Relaxed structures: Fm-3m ZrB12(111) on Pm-3m Ti3AlN(111)

4 cells of ZrB12(111) on 3 of Ti3AlN(111), with [1-10] along [1-21]; the film is strained by −3.7% and −3.7% in the plane and +0.4% along its normal. The learned potential PET-MAD placed the film on the substrate, for up to three pairs of terminations. DFT then relaxed up to 6 Å on each side of the interface, with the rest of the substrate held and the rest of the film rigid, and the same atoms of each slab alone.

The interface (15 Al, 144 B, 15 N, 45 Ti and 12 Zr atoms), relaxed in r2SCAN+rVV10:
231
Lattice="0 10.0665 0 -8.7179 -5.0332 0 0 0 38.4" pbc="T T F"
N -8.715 -5.031 7.464
N -5.809 0.003 7.464
N -2.903 5.036 7.464
Ti -7.253 -4.187 8.339
Ti -5.811 -1.688 8.333
Ti -7.273 0.847 8.339
Ti -4.348 0.846 8.339
Ti -1.462 0.847 8.339
Ti -8.717 3.345 8.333
Ti -2.905 3.345 8.333
Ti -4.367 5.88 8.339
Ti -1.442 5.879 8.339
Al -8.714 -1.674 8.442
Al -2.902 -1.674 8.442
Al -5.808 3.359 8.442
N -5.81 -3.352 9.567
N -8.716 1.681 9.567
N -2.904 1.681 9.567
Al -8.715 -5.029 10.791
Ti -7.261 -2.511 10.777
Ti -4.356 -2.513 10.769
Ti -8.713 0.003 10.774
Al -5.809 0.004 10.791
Ti -2.901 0.003 10.774
Ti -7.263 2.52 10.769
Ti -4.356 2.522 10.777
Ti -1.451 2.52 10.769
Ti -5.806 5.036 10.774
Al -2.903 5.037 10.791
Ti -1.45 7.555 10.777
N -8.716 -1.677 11.96
N -2.905 -1.677 11.96
N -5.81 3.356 11.96
Ti -7.266 -0.838 13.148
Ti -4.36 -0.836 13.139
Ti -5.813 1.681 13.145
Al -2.9 1.682 13.133
Ti -7.264 4.184 13.148
Al -5.808 6.707 13.133
Al -0.005 6.714 13.135
Ti -8.705 -3.344 13.155
Ti -1.466 -0.833 13.155
Ti -4.361 4.179 13.157
Ti -1.439 4.199 13.155
Ti -2.917 6.723 13.16
N -8.716 -5.031 14.322
N -5.81 0.004 14.323
N -2.905 5.032 14.322
Ti -5.803 -1.69 15.49
Ti -7.272 0.836 15.504
Ti -4.347 0.84 15.498
Ti -1.432 0.853 15.508
Ti -2.886 3.358 15.504
Ti -4.359 5.842 15.514
Ti -7.255 5.851 15.5
Ti -1.471 5.878 15.513
Ti -0.02 8.396 15.503
Al -8.71 -1.678 15.556
Al -2.906 -1.674 15.558
Al -5.815 3.35 15.556
N -2.88 1.688 16.679
N -5.813 6.686 16.68
N -0.019 6.726 16.679
Al -5.811 0.001 17.843
Ti -7.243 -2.532 17.89
Ti -4.381 -2.509 17.879
Ti -8.702 0.016 17.881
Ti -2.904 0.028 17.892
Ti -7.292 2.504 17.892
Ti -4.356 2.497 17.875
Al -2.904 5.036 17.887
Al -0.003 10.063 17.881
Ti -1.466 2.481 17.974
Ti -5.843 5.062 17.972
Ti -1.416 7.556 17.97
B -7.261 -4.176 19.536
B -8.702 -3.331 19.546
B -8.689 -1.672 19.512
B -5.82 -1.687 19.525
B -2.927 -1.654 19.512
B -7.269 -0.853 19.537
B -4.344 -0.833 19.527
B -1.483 -0.835 19.548
B -4.347 0.839 19.522
B -1.471 0.835 19.541
B -7.271 0.852 19.517
B -5.824 1.69 19.534
B -8.706 3.343 19.537
B -5.824 3.328 19.512
B -2.912 3.37 19.526
B -7.256 4.169 19.549
B -4.358 4.188 19.547
B -1.451 4.201 19.547
B -4.345 5.869 19.523
B -1.463 5.862 19.531
B -5.821 -3.335 19.581
B -8.696 1.675 19.58
B -2.922 1.662 19.58
B -2.915 6.712 19.552
B -8.222 -4.162 21.054
B -5.363 -2.526 21.075
B -3.852 -1.651 21.058
B -8.227 -0.877 21.059
B -1.014 -0.009 21.055
B -8.225 0.868 21.074
B -3.856 1.653 21.074
B -5.365 2.526 21.059
B -3.858 3.393 21.065
B -8.215 4.157 21.053
B -1.014 5.026 21.065
B -3.854 6.674 21.064
Zr -5.812 0.004 21.534
Zr -1.436 2.51 21.624
Zr -5.83 5.037 21.625
Zr -1.443 7.572 21.614
B -7.771 -3.391 22.458
B -6.274 -2.519 22.468
B -7.775 -1.659 22.463
B -3.41 -0.874 22.457
B -1.912 -0.002 22.464
B -3.415 0.859 22.467
B -7.765 1.644 22.462
B -6.268 2.517 22.462
B -7.77 3.377 22.464
B -3.405 4.162 22.461
B -1.914 5.033 22.466
B -3.413 5.89 22.465
B -5.792 -1.663 23.91
B -4.385 -0.855 23.911
B -7.269 -0.813 23.912
B -7.265 0.809 23.911
B -4.388 0.851 23.912
B -1.433 0.853 23.91
B -5.791 1.665 23.913
B -2.91 1.703 23.912
B -0.026 1.661 23.911
B -2.906 3.326 23.911
B -5.792 3.37 23.91
B -0.029 3.368 23.912
B -7.269 4.22 23.912
B -4.385 4.178 23.911
B -1.432 4.182 23.913
B -7.265 5.843 23.911
B -4.388 5.884 23.912
B -1.433 5.886 23.91
B -5.791 6.698 23.913
B -2.91 6.737 23.912
B -0.026 6.695 23.911
B -2.906 8.359 23.911
B -0.029 8.401 23.912
B -1.432 9.215 23.913
B -6.771 -3.381 25.36
B -8.263 -2.518 25.36
B -6.771 -1.657 25.36
B -2.412 -0.864 25.36
B -3.904 -0.002 25.36
B -2.412 0.86 25.36
B -6.771 1.652 25.36
B -8.263 2.515 25.36
B -6.771 3.376 25.36
B -2.412 4.169 25.36
B -3.904 5.032 25.36
B -2.412 5.893 25.36
Zr -4.364 -2.518 26.055
Zr -0.006 -0.002 26.055
Zr -4.364 2.515 26.055
Zr -0.006 5.032 26.055
B -6.313 -0.866 26.746
B -4.819 -0.002 26.745
B -6.313 0.86 26.746
B -1.954 1.651 26.746
B -0.46 2.514 26.745
B -1.954 3.377 26.746
B -6.313 4.168 26.746
B -4.819 5.031 26.745
B -6.313 5.894 26.746
B -1.954 6.684 26.746
B -0.46 7.547 26.745
B -1.954 8.41 26.746
B -7.291 -4.181 28.199
B -8.7 -3.368 28.2
B -5.818 -3.331 28.201
B -8.7 -1.667 28.198
B -5.817 -1.704 28.201
B -2.932 -1.665 28.199
B -7.291 -0.853 28.199
B -4.341 -0.851 28.2
B -1.459 -0.815 28.201
B -1.458 0.813 28.201
B -7.291 0.852 28.199
B -4.341 0.85 28.198
B -8.7 1.665 28.2
B -5.818 1.702 28.201
B -2.932 1.663 28.199
B -5.817 3.329 28.201
B -8.7 3.367 28.198
B -2.932 3.369 28.199
B -7.291 4.18 28.199
B -4.341 4.182 28.2
B -1.459 4.219 28.201
B -1.458 5.846 28.201
B -4.341 5.883 28.198
B -2.932 6.697 28.199
B -5.324 -0.85 29.656
B -6.798 0 29.655
B -5.324 0.85 29.655
B -0.965 1.667 29.656
B -2.439 2.517 29.655
B -0.965 3.367 29.655
B -5.324 4.184 29.656
B -6.798 5.034 29.655
B -5.324 5.883 29.655
B -0.965 6.7 29.656
B -2.439 7.55 29.655
B -0.965 8.4 29.655
Zr -7.266 -2.514 30.16
Zr -2.907 0.003 30.16
Zr -7.266 2.519 30.16
Zr -2.907 5.036 30.16
B -4.824 -1.719 30.968
B -7.798 -0.002 30.973
B -0.465 0.797 30.968
B -4.824 1.715 30.973
B -3.439 2.514 30.973
B -4.824 3.314 30.968
B -0.465 4.231 30.973
B -7.798 5.031 30.973
B -0.465 5.831 30.968
B -4.824 6.748 30.973
B -3.439 7.547 30.973
B -0.465 9.265 30.973

The strained slab of Fm-3m ZrB12(111) alone (144 B and 12 Zr atoms), relaxed in r2SCAN+rVV10:
156
Lattice="0 10.0665 0 -8.7179 -5.0332 0 0 0 25.6" pbc="T T F"
B -8.488 -1.601 6.923
B -1.5 -0.6 6.924
B -5.86 1.917 6.924
B -4.129 5.949 6.923
B -8.474 -3.279 6.969
B -2.959 -1.43 6.969
B -7.318 1.086 6.97
B -4.115 4.272 6.969
B -4.446 -0.629 7.232
B -2.679 3.384 7.229
B -7.037 5.9 7.23
B -0.087 6.92 7.234
B -5.842 -1.514 7.301
B -2.747 1.733 7.304
B -7.106 4.248 7.303
B -1.484 6.036 7.301
B -7.204 -0.527 7.387
B -4.452 1.019 7.4
B -1.21 1.047 7.39
B -5.569 3.564 7.389
B -1.249 4.204 7.4
B -5.609 6.721 7.4
B -2.845 7.023 7.386
B -0.093 8.569 7.401
B -8.377 -4.093 8.573
B -3.712 -1.752 8.573
B -8.447 -0.93 8.579
B -0.939 -0.232 8.581
B -8.071 0.764 8.573
B -5.298 2.285 8.581
B -4.017 3.457 8.573
B -4.088 6.62 8.579
B -5.362 -2.359 8.739
B -3.72 1.724 8.74
B -8.078 4.241 8.74
B -1.003 5.191 8.739
Zr -5.719 -0.005 9.483
Zr -1.502 2.593 9.483
Zr -5.86 5.11 9.483
Zr -1.361 7.544 9.484
B -7.823 -3.375 10.039
B -3.366 -0.915 10.039
B -7.725 1.602 10.039
B -3.464 4.175 10.039
B -6.333 -2.463 10.095
B -7.862 -1.648 10.054
B -1.854 -0.083 10.054
B -3.325 0.831 10.096
B -6.213 2.434 10.054
B -7.684 3.348 10.096
B -1.974 5.087 10.095
B -3.502 5.902 10.054
B -5.788 -1.665 11.529
B -4.382 -0.857 11.53
B -7.266 -0.815 11.531
B -7.262 0.808 11.53
B -4.385 0.849 11.531
B -1.43 0.851 11.529
B -5.787 1.663 11.532
B -2.907 1.702 11.531
B -0.023 1.66 11.53
B -2.903 3.325 11.53
B -5.788 3.368 11.529
B -0.026 3.366 11.531
B -7.266 4.218 11.531
B -4.382 4.176 11.53
B -1.429 4.18 11.532
B -7.262 5.841 11.53
B -4.385 5.883 11.531
B -1.43 5.885 11.529
B -5.787 6.697 11.532
B -2.907 6.735 11.531
B -0.023 6.693 11.53
B -2.903 8.358 11.53
B -0.026 8.399 11.531
B -1.429 9.213 11.532
B -6.768 -3.382 12.979
B -8.26 -2.52 12.979
B -6.768 -1.659 12.979
B -2.409 -0.866 12.979
B -3.901 -0.003 12.979
B -2.409 0.858 12.979
B -6.768 1.651 12.979
B -8.26 2.513 12.979
B -6.768 3.374 12.979
B -2.409 4.168 12.979
B -3.901 5.03 12.979
B -2.409 5.891 12.979
Zr -4.361 2.513 13.674
Zr -0.002 5.03 13.674
Zr -4.361 7.547 13.674
Zr -0.002 10.063 13.674
B -6.31 -0.867 14.364
B -4.816 -0.004 14.364
B -6.31 0.859 14.365
B -1.951 1.649 14.364
B -0.457 2.513 14.364
B -1.951 3.375 14.365
B -6.31 4.166 14.364
B -4.816 5.029 14.364
B -6.31 5.892 14.365
B -1.951 6.683 14.364
B -0.457 7.546 14.364
B -1.951 8.409 14.365
B -7.288 -4.183 15.818
B -8.697 -3.369 15.819
B -5.815 -3.333 15.819
B -8.696 -1.668 15.817
B -5.814 -1.706 15.819
B -2.929 -1.666 15.818
B -7.287 -0.855 15.817
B -4.338 -0.853 15.819
B -1.456 -0.816 15.819
B -4.337 0.849 15.817
B -1.455 0.811 15.819
B -7.288 0.85 15.818
B -8.697 1.664 15.819
B -5.815 1.701 15.819
B -2.928 1.662 15.817
B -5.814 3.328 15.819
B -8.696 3.365 15.817
B -2.929 3.367 15.818
B -7.287 4.178 15.817
B -4.338 4.181 15.819
B -1.456 4.217 15.819
B -1.455 5.844 15.819
B -4.337 5.882 15.817
B -2.928 6.695 15.817
B -5.321 -0.851 17.275
B -6.795 -0.001 17.274
B -5.321 0.849 17.274
B -0.962 1.665 17.275
B -2.436 2.515 17.274
B -0.962 3.365 17.274
B -5.321 4.182 17.275
B -6.795 5.032 17.274
B -5.321 5.882 17.274
B -0.962 6.699 17.275
B -2.436 7.549 17.274
B -0.962 8.399 17.274
Zr -7.263 -2.516 17.779
Zr -2.904 0.001 17.779
Zr -7.263 2.518 17.779
Zr -2.904 5.034 17.779
B -4.82 -1.721 18.587
B -7.795 -0.004 18.592
B -0.462 0.796 18.587
B -4.821 1.713 18.591
B -3.436 2.513 18.592
B -4.82 3.312 18.587
B -0.462 4.23 18.591
B -7.795 5.029 18.592
B -0.462 5.829 18.587
B -4.821 6.746 18.591
B -3.436 7.546 18.592
B -0.462 9.263 18.591
